Relaxed surfaces of Ti3O6N8B8 (P21)

Miller indices refer to the conventional cell with roughly a = 4.3 Å, b = 5.0 Å, c = 23.6 Å, beta = 90.0°. A slab's termination, or an adsorbate's site, needn't be the most stable one. Unless it was free, the lattice is the bulk crystal's, which may come from another functional.

A (001) slab (16 B, 16 N, 12 O and 6 Ti atoms), relaxed in r2SCAN:
50
Lattice="4.3551 0 0 0 4.9678 0 0 0 34.6955" pbc="T T F"
N 1.065 0.03 7.349
B 0.336 1.272 7.349
N 3.243 1.272 7.349
N 1.065 2.514 7.348
N 3.243 3.756 7.347
B 2.514 0.03 7.351
B 2.514 2.514 7.35
B 0.336 3.756 7.35
B 1.043 0.023 10.792
N 2.489 0.028 10.77
B 3.215 1.269 10.804
B 1.046 2.516 10.809
N 2.493 2.512 10.784
N 0.314 3.753 10.763
B 3.221 3.754 10.78
N 0.313 1.269 10.864
O 1.383 2.644 13.763
O 3.553 4.704 13.762
Ti 0.29 1.191 14.284
Ti 2.468 3.675 14.841
O 1.436 0.3 15.327
O 3.499 2.082 15.327
O 1.455 2.816 16.583
O 3.48 4.533 16.583
Ti 2.468 1.191 16.977
Ti 0.29 3.674 17.718
O 1.303 0.332 18.112
O 3.632 2.049 18.113
O 1.322 2.783 19.369
O 3.613 4.566 19.368
Ti 0.29 1.191 19.854
Ti 2.468 3.675 20.412
O 1.375 0.16 20.933
O 3.56 2.22 20.933
N 2.444 3.753 23.832
N 0.265 0.028 23.912
B 1.712 0.032 23.886
N 2.444 1.269 23.933
B 3.891 1.27 23.915
N 0.268 2.512 23.925
B 1.714 2.507 23.903
B 3.897 3.753 23.891
B 0.244 0.03 27.345
N 1.692 0.03 27.348
B 2.422 1.272 27.345
N 3.87 1.272 27.348
B 0.244 2.514 27.345
N 1.692 2.514 27.347
B 2.421 3.756 27.347
N 3.87 3.756 27.347
